Relaxed structures: amorphous SiO2/HfO2 with an oxide layer of 75% Th and 25% Zr

Each slab has the added oxide between SiO2 below and HfO2 above. Learned potentials melted, quenched and relaxed it. DFT then relaxed only its middle, for up to 12 steps.

A slab (Hf24O112Si24Th6Zr2), relaxed in r2SCAN:
168
Lattice="10.5 0 0 0 10.5 0 0 0 29" pbc="T T F"
O 4.544 0.043 5.144
O 7.251 0.693 5.06
O 0.292 7.362 5.091
O 1.915 9.595 5.215
O 9.718 9.804 5.176
O 3.735 7.748 5.285
O 5.562 2.706 5.534
O 0.119 4.393 5.508
Si 5.759 1.071 5.697
Si 0.486 8.895 5.66
Si 3.477 9.357 5.666
Si 8.717 0.44 5.792
O 9.642 1.796 5.79
O 4.323 5.068 5.79
Si 0.344 5.976 5.987
Si 3.5 6.407 6.247
Si 5.507 4.121 6.406
Si 10.071 3.192 6.503
O 6.832 5.11 6.537
O 1.92 6.02 6.465
O 9.479 6.137 6.917
O 5.866 0.78 7.293
O 8.721 3.647 7.267
O 0.529 8.757 7.294
O 3.595 9.379 7.294
O 8.28 10.356 7.263
Si 8.234 5.179 7.404
O 0.654 3.058 7.719
O 4.152 6.838 7.674
O 6.113 8.684 7.68
O 5.189 3.599 7.914
Si 6.819 10.139 7.946
Si 4.563 8.34 8.098
O 0.574 0.648 8.29
Si 0.458 9.596 8.666
O 7.785 5.317 8.938
Si 0.238 2.057 8.966
O 9.186 1.934 9.397
Si 5.292 3.146 9.438
O 7.11 0.114 9.484
O 1.735 9.081 9.524
O 4.35 8.699 9.652
O 9.694 9.465 9.661
O 6.775 2.665 9.778
O 4.163 2.099 9.967
Si 7.811 1.471 10.137
O 1.1 2.505 10.249
O 8.67 7.228 10.176
O 5.044 4.446 10.378
Si 8.367 5.685 10.39
Si 3.013 9.145 10.477
O 9.664 4.855 10.872
Si 9.214 8.543 10.892
O 3.121 0.075 11.205
O 2.266 5.424 11.32
Si 3.999 1.411 11.436
Zr 0.86 4.021 11.471
O 7.203 5.531 11.534
O 2.901 8.026 11.627
O 8.064 1.497 11.735
Si 5.694 4.933 11.741
O 7.963 9.196 11.718
O 10.379 8.142 11.916
O 5.396 1.106 12.121
Si 3.148 6.521 12.083
O 4.721 6.152 12.214
O 3.245 2.413 12.562
O 5.946 3.939 13.011
O 0.689 3.56 13.334
Si 7.753 8.995 13.3
Th 6.89 1.689 13.613
O 2.559 6.597 13.622
O 8.003 7.47 13.712
O 6.391 9.623 13.934
Th 0.249 7.542 13.974
O 8.984 9.769 14.092
Si 3.396 2.459 14.195
O 9.562 5.559 14.308
O 1.427 9.462 14.292
Th 7.298 5.458 14.45
O 8.252 3.304 14.71
O 2.097 1.654 14.845
O 4.733 1.822 14.893
O 3.274 3.915 14.938
O 5.177 6.648 15.039
Si 1.727 0.108 15.338
Th 10.426 3.829 15.344
Hf 3.262 5.888 15.314
O 1.18 5.881 15.7
Th 5.139 8.855 15.806
O 7.609 0.801 16.062
Hf 8.982 9.697 16.096
O 3.167 10.258 16.092
O 0.345 0.452 16.238
O 10.227 8.069 16.196
O 7.621 5.643 16.596
O 3.293 7.477 16.559
O 7.412 8.48 16.616
Th 3.742 1.719 17.392
Hf 0.441 6.664 17.546
O 1.579 2.815 17.578
O 9.987 4.865 17.633
O 5.466 0.112 17.759
Hf 7.298 1.258 17.956
O 2.247 5.441 17.955
Hf 7.156 6.86 18.006
O 5.356 8.034 17.964
O 5.306 5.593 18.095
O 9.071 10.387 18.073
O 5.987 2.749 18.178
O 2.088 0.44 18.306
O 8.86 2.506 18.318
Zr 0.271 1.362 18.363
Hf 3.651 6.851 18.499
O 9.218 7.424 18.602
O 1.613 7.898 18.683
O 3.702 3.028 19.275
Hf 1.965 4.082 19.424
Hf 9.296 4.209 19.412
Hf 5.42 4.208 19.475
Hf 5.487 9.437 19.538
Hf 8.867 9.125 19.639
Hf 2.206 9.512 19.659
O 0.359 2.812 19.838
O 7.398 5.107 19.751
O 7.117 8.157 19.783
O 7.267 0.221 19.895
O 3.836 8.24 19.928
O 0.358 5.425 20.022
O 0.251 10.365 20.006
O 3.914 0.224 20.064
O 3.735 5.42 20.081
O 2.065 4.23 21.675
O 5.564 4.228 21.673
O 9.062 4.231 21.676
O 2.066 9.481 21.672
O 5.563 9.477 21.674
O 9.062 9.48 21.671
O 2.065 1.507 21.868
O 5.564 1.504 21.868
O 9.063 1.506 21.867
O 2.063 6.755 21.866
O 5.564 6.753 21.868
O 9.063 6.755 21.867
Hf 0.313 0.393 22.155
Hf 3.813 0.39 22.159
Hf 7.313 0.39 22.158
Hf 0.312 5.641 22.159
Hf 3.812 5.639 22.156
Hf 7.312 5.639 22.159
Hf 2.065 2.975 23.259
Hf 5.564 2.974 23.257
Hf 9.064 2.975 23.258
Hf 2.065 8.226 23.255
Hf 5.564 8.223 23.257
Hf 9.064 8.226 23.255
O 0.313 4.269 23.632
O 3.814 4.266 23.63
O 7.311 4.266 23.631
O 0.313 9.519 23.624
O 3.813 9.516 23.631
O 7.314 9.517 23.63
O 0.314 1.827 23.683
O 3.814 1.825 23.686
O 7.314 1.825 23.684
O 0.314 7.078 23.683
O 3.813 7.075 23.681
O 7.314 7.075 23.684

A slab (Hf24O112Si24Th6Zr2), relaxed in r2SCAN:
168
Lattice="10.5 0 0 0 10.5 0 0 0 29" pbc="T T F"
O 6.674 5.241 5.129
O 9.338 4.465 5.269
O 5.724 2.921 5.373
O 8.583 6.984 5.358
O 5.652 0.36 5.502
O 0.932 2.723 5.645
O 3.814 4.537 5.584
O 0.122 8.522 5.601
O 7.84 9.416 5.597
O 5.369 8.294 5.749
O 1.144 0.239 5.843
Si 5.435 4.437 5.828
Si 8.158 5.497 5.758
O 3.397 1.702 5.936
O 3.029 6.829 5.965
Si 9.041 8.372 6.015
Si 5.002 1.686 6.119
Si 0.051 3.935 6.223
Si 6.322 9.556 6.163
Si 1.845 1.586 6.346
O 1.177 5.092 6.445
Si 1.333 9.261 6.447
Si 2.759 5.348 6.547
O 2.973 9.179 6.49
Si 4.019 7.942 6.581
O 5.596 4.886 7.39
O 8.157 5.403 7.386
O 9.838 3.473 7.618
O 8.956 8.503 7.637
O 5.412 1.902 7.664
O 6.14 9.698 7.781
O 1.737 1.59 7.966
O 4.577 7.365 8.017
O 0.969 8.95 8.004
O 3.217 5.222 8.129
Si 8.679 4.283 8.436
Si 4.744 5.787 8.443
Si 9.995 9.21 8.649
O 9.903 0.354 8.699
O 7.448 3.324 8.895
Si 6.217 2.29 9.006
Si 0.711 1.238 9.206
Si 6.259 9.904 9.377
O 6.785 0.912 9.633
O 9.162 5.079 9.748
O 5.328 5.8 9.921
O 5.149 2.955 9.996
O 9.893 8.577 10.146
O 7.353 8.94 10.069
O 4.838 9.647 10.12
O 1.612 0.265 10.191
O 0.145 2.385 10.187
Si 8.552 8.461 11.031
O 3.019 2.241 11.202
Si 8.534 5.33 11.216
O 7.11 4.552 11.409
Si 5.641 5.253 11.406
O 8.14 6.9 11.407
Si 2.265 0.856 11.54
Si 4.526 2.745 11.492
Si 4.363 9.25 11.628
O 3.523 7.881 11.738
O 4.421 4.333 11.96
O 3.35 10.38 12.225
O 9.541 4.816 12.319
O 5.543 1.915 12.395
Th 10.067 2.649 12.371
O 5.678 6.411 12.518
O 8.529 8.99 12.547
O 5.655 9.268 12.621
O 1.183 1.065 12.73
Zr 6.846 7.856 13.31
Th 3.304 6.782 13.631
O 8.675 1.562 13.678
O 3.197 2.513 13.937
O 1.024 6.503 13.912
Th 6.453 1.646 14.449
O 0.096 3.262 14.541
O 5.408 3.656 14.816
O 5.276 7.43 14.837
O 2.912 8.725 14.765
O 7.927 7.674 14.944
Th 2.428 0.708 14.959
O 4.879 0.162 15.141
Si 3.838 3.493 15.061
O 2.915 4.868 15.075
Th 10.197 8.126 15.102
O 0.254 10.311 15.155
Hf 0.684 5.031 15.362
Hf 9.598 1.528 15.638
O 9.477 5.939 15.702
O 8.018 0.002 15.804
O 7.948 2.769 15.926
Hf 4.563 8.899 15.996
O 3.566 2.563 16.405
O 1.278 7.009 16.411
O 0.99 1.928 16.567
Th 7.503 6.377 16.922
O 3.18 10.257 17.106
O 6.282 8.584 17.28
O 1.004 4.614 17.41
O 6.186 4.522 17.468
O 9.052 8.278 17.501
O 3.888 7.784 17.617
O 6.359 1.209 17.658
O 9.07 1.277 17.724
Hf 7.694 10.053 17.72
O 8.757 4.675 17.83
Hf 2.225 2.964 17.904
Zr 7.53 3.013 17.914
O 3.424 4.75 17.991
Hf 2.323 6.483 18.014
Si 2.423 9.954 18.497
O 1.463 8.662 18.608
O 1.541 0.748 18.843
O 6.22 6.484 19.074
Hf 10.157 4.734 19.224
Hf 5.039 4.767 19.172
Hf 5.149 8.134 19.225
Hf 5.186 1.227 19.319
Hf 10.085 8.054 19.277
Hf 10.216 1.366 19.353
O 0.864 6.371 19.388
O 3.616 2.614 19.499
O 6.151 2.983 19.548
O 0.839 3.084 19.453
O 6.249 9.91 19.469
O 3.629 9.907 19.634
O 9.156 9.947 19.62
O 8.839 2.925 19.732
O 8.908 6.491 19.747
O 3.718 6.522 19.785
O 4.822 1.176 21.377
O 10.074 1.184 21.381
O 4.817 4.679 21.372
O 10.068 4.693 21.378
O 4.824 8.174 21.38
O 10.076 8.198 21.389
O 2.293 1.182 21.574
O 7.543 1.183 21.577
O 2.287 4.682 21.565
O 7.54 4.688 21.572
O 2.294 8.185 21.577
O 7.546 8.187 21.584
Hf 3.404 2.933 21.854
Hf 8.653 2.937 21.858
Hf 3.407 6.431 21.855
Hf 8.658 6.437 21.868
Hf 3.409 9.933 21.86
Hf 8.662 9.937 21.872
Hf 0.82 1.186 22.966
Hf 6.069 1.18 22.965
Hf 0.82 4.686 22.962
Hf 6.065 4.681 22.96
Hf 0.825 8.187 22.972
Hf 6.071 8.18 22.968
O 4.768 2.932 23.331
O 10.019 2.944 23.332
O 4.772 6.425 23.334
O 10.027 6.441 23.342
O 4.774 9.929 23.338
O 1.963 2.936 23.384
O 7.21 2.933 23.383
O 1.969 6.431 23.383
O 7.215 6.43 23.393
O 1.969 9.937 23.389
O 7.215 9.934 23.395
O 10.025 9.945 23.353

A slab (Hf24O112Si24Th6Zr2), relaxed in r2SCAN:
168
Lattice="10.5 0 0 0 10.5 0 0 0 29" pbc="T T F"
O 9.456 5.36 5.029
O 4.896 7.964 5.025
O 6.75 5.894 5.051
O 4.37 0.25 5.326
O 0.571 7.324 5.326
O 1.628 4.806 5.412
O 2.514 9.02 5.427
O 4.18 5.397 5.483
Si 5.356 6.507 5.644
Si 4.083 9.208 5.75
O 6.089 2.103 5.792
O 3.513 2.834 5.771
Si 0.357 5.767 5.765
O 0.042 10.028 5.78
Si 8.049 5.33 5.856
Si 1.043 8.726 5.986
Si 4.574 1.642 6.144
Si 3.06 4.377 6.084
O 7.927 3.803 6.365
O 8.487 1.21 6.561
Si 7.349 2.369 6.773
Si 9.803 0.37 6.984
O 8.207 6.273 7.177
O 5.62 6.753 7.227
O 4.476 9.098 7.33
O 0.142 5.611 7.386
O 1.114 8.47 7.578
O 4.504 1.344 7.748
O 0.369 1.413 7.688
O 2.906 4.525 7.708
O 9.441 9.755 8.112
Si 4.758 7.742 8.164
O 6.78 2.412 8.309
Si 9.351 6.058 8.291
O 3.315 7.041 8.331
Si 0.017 8.71 8.736
Si 2.998 5.582 8.898
Si 5.532 1.554 8.989
Si 1.027 1.908 9.104
O 2.394 2.757 9.137
O 9.628 7.405 9.053
O 8.993 4.942 9.425
O 5.526 8.057 9.521
O 5.941 0.15 9.641
O 10.333 2.731 9.81
O 4.123 4.808 9.785
O 1.71 5.654 9.885
O 1.512 0.71 10.048
O 4.782 2.35 10.201
Si 3.51 3.331 10.186
O 0.518 8.967 10.24
Si 9.546 3.913 10.531
Si 5.962 9.276 10.507
O 7.444 9.088 11.08
Si 1.021 10.189 11.177
Si 1.702 5.074 11.412
O 8.438 3.281 11.51
O 2.621 3.719 11.511
O 0.088 4.633 11.608
O 4.886 9.213 11.747
O 10.298 0.355 12.053
O 2.155 9.734 12.2
O 1.873 6.143 12.563
O 6.738 4.757 12.808
Si 7.648 3.429 12.93
Th 8.644 9.292 12.901
O 5.602 7.06 13.126
O 0.076 8.172 13.159
Si 5.117 8.609 13.245
O 6.871 2.095 13.262
O 8.256 6.888 13.372
Si 6.835 6.156 13.61
Th 10.48 6.024 13.823
O 6.391 9.479 13.807
O 2.516 1.96 13.863
Th 0.297 1.774 14.012
Zr 1.795 8.93 13.994
O 8.783 3.782 14.141
O 3.829 8.544 14.244
O 8.697 0.473 14.404
O 1.082 4.152 14.52
O 4.931 3.043 14.867
O 0.962 10.41 14.882
Si 3.62 2.045 14.997
Th 6.554 0.873 15.107
O 6.745 5.783 15.223
O 4.321 0.638 15.349
O 1.348 7.213 15.306
O 3.6 5.327 15.907
O 10.276 2.485 16.213
Zr 5.428 4.487 16.197
Hf 8.845 3.951 16.272
Hf 1.774 4.497 16.332
O 8.969 7.986 16.313
O 2.935 2.714 16.379
O 7.194 2.742 16.431
O 10.25 5.426 16.396
O 5.801 8.366 16.36
Th 3.769 7.638 16.72
Hf 7.256 7.266 17.225
Hf 0.221 7.438 17.234
O 1.845 8.811 17.219
O 7.691 5.183 17.467
O 5.318 6.108 17.749
O 1.848 6.091 17.8
O 8.7 0.777 17.938
O 5.22 3.455 17.939
O 1.852 0.9 17.979
O 5.355 0.964 18.057
Hf 0.001 1.844 18.168
O 1.367 3.502 18.244
Hf 3.542 2.116 18.357
O 9.107 3.343 18.428
Hf 7.107 2.164 18.502
O 8.869 7.096 18.639
O 6.762 8.76 18.77
O 3.799 8.826 18.877
O 0.346 8.573 19.104
Hf 1.982 9.758 19.109
Hf 8.579 5.17 19.443
Th 8.823 9.488 19.426
Hf 5.261 4.916 19.508
Hf 5.32 9.99 19.485
Hf 1.908 4.99 19.559
O 3.497 3.568 19.693
O 6.961 3.631 19.783
O 0.046 0.725 19.911
O 3.548 0.71 19.936
O 7.023 0.707 20.015
O 0.032 5.622 20.003
O 3.568 6.073 20.024
O 6.884 6.125 20.057
O 1.766 4.805 21.643
O 5.272 4.806 21.645
O 8.766 4.803 21.646
O 1.765 10.055 21.642
O 5.275 10.055 21.644
O 8.766 10.053 21.647
O 1.765 2.079 21.835
O 5.268 2.08 21.837
O 8.765 2.078 21.843
O 1.767 7.33 21.835
O 5.27 7.33 21.838
O 8.768 7.329 21.84
Hf 0.015 0.963 22.129
Hf 3.517 0.966 22.126
Hf 7.016 0.963 22.132
Hf 0.016 6.215 22.128
Hf 3.518 6.216 22.127
Hf 7.018 6.213 22.13
Hf 1.766 3.55 23.224
Hf 5.267 3.55 23.227
Hf 8.766 3.549 23.23
Hf 1.769 8.8 23.225
Hf 5.271 8.8 23.227
Hf 8.769 8.799 23.23
O 0.015 4.842 23.601
O 3.516 4.842 23.596
O 7.016 4.84 23.604
O 0.017 10.092 23.602
O 3.518 10.092 23.595
O 7.018 10.09 23.605
O 0.017 2.401 23.654
O 3.515 2.402 23.651
O 7.014 2.399 23.657
O 7.019 7.649 23.656
O 0.02 7.651 23.653
O 3.518 7.652 23.652

A slab (Hf24O112Si24Th6Zr2), relaxed in r2SCAN:
168
Lattice="10.5 0 0 0 10.5 0 0 0 30" pbc="T T F"
O 3.771 7.743 5.366
O 9.585 5.311 5.47
O 9.933 0.17 5.644
O 9.465 2.635 5.593
O 1.26 6.575 5.643
O 5.697 9.625 5.647
O 1.648 9.165 5.744
O 7.476 1.032 6.007
O 9.752 8.157 6.023
O 6.062 6.858 6.137
Si 2.315 7.725 6.062
Si 10.224 6.617 6.208
Si 5.131 8.196 6.153
O 4.958 1.707 6.343
Si 9.016 1.282 6.361
Si 9.757 3.975 6.398
Si 0.182 9.459 6.36
Si 6.038 0.501 6.47
O 5.662 4.224 6.712
O 0.708 3.971 7.115
Si 4.71 3.021 7.281
O 3.136 3.356 7.309
Si 5.891 5.716 7.311
O 8.655 4.036 7.586
O 2.402 7.455 7.673
O 4.741 8.423 7.724
O 9.818 6.382 7.779
O 0.458 9.829 7.936
O 6.136 0.165 8.029
O 9.345 1.273 7.981
Si 1.774 3.389 8.18
O 4.539 5.926 8.203
O 7.151 5.95 8.3
Si 8.667 5.42 8.42
Si 3.788 7.325 8.479
O 1.317 1.88 8.611
Si 0.189 0.711 8.77
O 5.104 2.772 8.826
O 1.977 4.085 9.624
Si 6.153 10.356 9.651
O 8.877 5.636 9.994
O 4.616 9.919 9.974
O 3.57 7.522 10.058
O 7.193 9.223 10.2
O 10.449 0.282 10.298
Si 5.262 2.597 10.41
O 6.209 1.275 10.517
Si 3.718 8.947 10.842
O 0.057 8.038 10.856
O 2.242 9.6 10.887
O 3.744 2.537 11.005
Si 2.428 3.491 11.109
Si 0.667 9.494 11.089
O 5.849 3.893 11.196
Th 8.233 7.34 11.256
O 8.978 2.685 11.625
O 1.361 2.462 11.793
O 2.45 4.797 12.04
O 6.523 6.266 12.122
O 4.338 8.66 12.294
O 9.456 5.311 12.426
Si 6.06 4.776 12.55
O 0.269 10.107 12.542
Hf 10.348 1.612 12.557
Th 0.986 6.359 12.647
Si 8.789 3.879 12.721
O 7.296 4.034 13.316
O 9.611 7.831 13.34
O 4.849 4.769 13.639
O 1.918 8.079 13.835
O 9.64 3.091 13.907
Zr 4.153 8.721 14.231
O 8.654 0.234 14.3
O 0.552 1.113 14.601
Th 0.14 9.196 14.634
O 3.242 10.4 14.62
O 0.705 5.626 14.733
O 6.101 9.455 14.774
Si 4.382 5.257 15.132
O 4.15 6.856 15.123
Si 7.444 10.148 15.306
O 2.936 4.419 15.501
Zr 9.288 1.958 15.638
Th 2.534 1.509 15.846
Si 1.367 4.745 15.857
O 7.267 1.109 16.097
O 4.567 1.962 16.242
O 8.405 9.043 16.161
O 0.603 3.334 16.252
O 5.411 4.747 16.265
O 8.392 3.471 16.773
O 1.729 10 16.835
O 9.797 0.849 17.185
Th 6.165 2.91 17.213
O 1.143 5.448 17.339
O 9.018 6.349 17.441
Hf 9.692 4.557 17.928
Hf 8.741 8.201 17.977
Si 2.119 10.188 18.378
O 3.218 0.89 18.56
O 7.965 9.958 18.873
O 10.402 2.836 19.041
O 2.772 8.798 18.979
Hf 9.32 1.045 19.064
O 0.803 0.214 19.249
O 7.461 2.036 19.176
O 7.191 7.692 19.22
O 10.452 8.251 19.209
Th 1.678 6.573 19.263
O 4.242 3.28 19.517
O 7.866 4.723 19.515
O 10.38 5.248 19.785
O 3.918 6.518 20.029
Hf 3.838 1.356 20.435
O 5.262 10.101 20.45
Hf 7.326 6.337 20.645
Hf 7.382 9.322 20.69
Hf 7.264 3.215 20.767
Hf 0.527 3.596 20.802
Hf 3.959 8.562 20.773
Hf 4.038 4.63 20.924
O 2.043 4.968 20.913
Hf 0.679 9.42 20.874
O 9.256 10.304 20.955
O 2.573 10.273 21.114
O 5.991 4.916 21.227
O 2.22 2.398 21.262
O 9.148 2.655 21.339
O 8.742 7.603 21.331
O 1.914 7.785 21.314
O 5.579 2.173 21.369
O 5.842 7.726 21.358
O 0.382 3.669 22.956
O 3.887 3.668 22.95
O 7.386 3.669 22.953
O 0.387 8.92 22.966
O 3.888 8.92 22.966
O 7.39 8.923 22.968
O 3.888 6.394 23.149
O 0.386 1.142 23.154
O 3.886 1.141 23.153
O 7.386 1.141 23.161
O 0.388 6.394 23.154
O 7.387 6.396 23.155
Hf 2.136 2.258 23.436
Hf 5.636 2.257 23.438
Hf 9.135 2.26 23.442
Hf 2.138 7.511 23.447
Hf 5.637 7.512 23.447
Hf 9.138 7.512 23.448
Hf 0.386 4.922 24.54
Hf 3.886 4.921 24.535
Hf 7.385 4.921 24.538
Hf 0.386 10.176 24.549
Hf 3.886 10.175 24.55
Hf 7.386 10.174 24.553
O 2.137 3.629 24.906
O 5.635 3.627 24.907
O 9.133 3.629 24.913
O 2.136 8.882 24.92
O 5.638 8.879 24.922
O 9.139 8.881 24.924
O 2.136 0.825 24.971
O 5.633 0.822 24.974
O 9.137 0.824 24.975
O 2.138 6.07 24.968
O 5.634 6.068 24.968
O 9.136 6.069 24.968

A slab (Hf24O112Si24Th6Zr2), relaxed in r2SCAN:
168
Lattice="10.5 0 0 0 10.5 0 0 0 30" pbc="T T F"
O 0.125 0.099 5.413
O 0.422 7.996 5.47
O 2.744 9.601 5.62
O 8.546 9.056 5.716
O 8.246 1.367 5.837
Si 1.164 9.407 5.878
O 7.656 3.997 6.021
O 8.871 6.288 5.98
Si 9.131 0.048 6.12
Si 9.46 7.758 6.2
O 4.395 0.877 6.569
O 6.388 6.367 6.557
O 4.925 8.612 6.634
Si 7.792 2.586 6.827
Si 7.702 5.45 6.756
Si 3.871 9.848 6.804
O 3.899 6.18 7.277
Si 5.206 7.167 7.317
O 3.931 3.467 7.381
O 6.352 2.299 7.48
O 1.158 9.436 7.49
Si 4.771 2.083 7.613
O 9.299 10.493 7.749
O 9.624 7.905 7.836
O 8.867 2.793 8.038
Si 3.706 4.853 8.213
Si 10.282 9.322 8.296
O 7.91 5.144 8.361
O 3.472 9.816 8.392
O 2.251 5.004 8.912
O 5.641 7.363 8.883
O 4.45 1.598 9.126
Si 8.786 3.986 9.149
O 4.894 4.927 9.352
Si 3.302 0.502 9.478
O 10.271 4.496 9.458
O 1.792 1.212 9.597
O 0.723 6.914 9.824
Si 1.051 5.359 9.887
O 0.026 9.389 9.869
Si 5.443 6.281 10.094
O 8.138 3.449 10.54
Si 10.452 8.015 10.723
O 8.88 7.696 10.854
O 6.806 6.178 10.966
O 3.251 0.147 11.101
Si 1.843 1.021 11.24
O 4.305 6.647 11.211
O 1.494 5.002 11.412
Si 7.718 7.217 11.846
O 2.171 2.484 11.937
O 0.623 0.397 12.044
Si 8.577 2.989 12.046
O 0.689 8.11 12.122
O 8.666 1.363 12.206
O 10.124 3.482 12.229
O 6.775 8.503 12.315
Si 1.175 3.749 12.376
Si 4.231 6.089 12.743
O 4.483 4.483 12.858
Si 9.838 0.593 13.049
O 7.704 3.639 13.227
O 8.384 6.532 13.155
O 2.91 6.581 13.48
O 5.482 6.75 13.608
Si 5.8 8.37 13.605
O 4.438 9.278 13.627
O 9.351 9.708 13.72
Zr 3.566 3.097 13.922
O 1.755 3.996 13.855
Th 0.988 7.376 14.104
O 10.36 1.573 14.239
O 3.147 1.105 14.341
Si 3.442 10.046 14.668
Th 7.695 5.185 14.828
O 6.529 8.697 15.011
O 2.109 9.189 15.012
O 5.41 2.063 15.05
O 9.788 4.541 15.574
O 9.646 7.524 15.603
Zr 8.607 9.32 15.608
O 7.854 0.828 15.694
O 3.699 3.763 15.817
Si 6.719 1.936 15.98
Th 10.059 2.196 16.227
O 1.676 6.317 16.163
O 4.162 10.173 16.176
O 7.638 3.242 16.253
O 5.089 6.686 16.393
O 10.204 10.184 16.508
Hf 3.915 1.875 16.743
O 1.881 1.932 16.767
O 7.867 5.966 17.012
Hf 5.389 8.595 16.97
Th 3.44 5.655 17.253
Th 10.217 5.984 17.292
O 7.349 9.001 17.284
O 5.935 1.851 17.47
Th 1.531 9.7 17.778
O 3.575 7.956 18.189
O 3.607 3.51 18.421
O 0.875 4.174 18.389
O 0.716 7.774 18.411
O 0.215 1.265 18.467
O 3.179 0.849 18.605
O 5.351 9.944 18.594
O 8.704 4.102 18.694
O 8.08 0.709 18.949
Hf 7.397 5.925 18.941
Hf 1.791 2.491 18.999
Hf 7.23 2.603 19.022
O 6.035 7.412 19.028
O 6.051 4.424 19.093
O 8.676 7.605 19.067
Hf 7.256 9.286 19.309
O 0.569 9.746 19.998
Hf 4.5 0.448 20.21
Hf 9.742 0.806 20.249
O 5.693 2.163 20.249
Hf 4.393 7.865 20.163
Hf 4.486 3.908 20.265
Hf 10.212 7.903 20.287
Hf 9.914 4.273 20.356
O 3.793 5.872 20.359
O 0.367 6 20.381
O 0.488 2.523 20.591
O 3.141 2.404 20.72
O 8.406 2.506 20.738
O 3.186 9.404 20.694
O 8.238 5.634 20.772
O 5.83 9.358 20.828
O 8.661 9.466 20.801
O 4.356 0.651 22.381
O 9.608 0.653 22.393
O 4.356 4.158 22.386
O 9.607 4.155 22.394
O 9.609 7.649 22.393
O 4.356 7.651 22.383
O 1.829 0.651 22.579
O 7.081 0.652 22.583
O 1.827 4.155 22.573
O 7.082 4.153 22.583
O 1.826 7.649 22.579
O 7.08 7.653 22.585
Hf 2.945 2.404 22.861
Hf 8.198 2.402 22.873
Hf 2.947 5.902 22.866
Hf 8.198 5.904 22.877
Hf 2.944 9.4 22.863
Hf 8.196 9.403 22.875
Hf 0.363 0.651 23.974
Hf 5.606 0.651 23.967
Hf 0.364 4.152 23.974
Hf 5.61 4.153 23.971
Hf 0.361 7.65 23.977
Hf 5.606 7.652 23.971
O 4.313 2.403 24.335
O 9.568 2.402 24.348
O 4.312 5.911 24.344
O 4.313 9.404 24.336
O 9.569 9.404 24.346
O 1.511 2.405 24.39
O 6.755 2.402 24.395
O 1.51 5.897 24.397
O 6.754 5.901 24.399
O 9.565 5.908 24.354
O 1.511 9.399 24.396
O 6.755 9.403 24.399
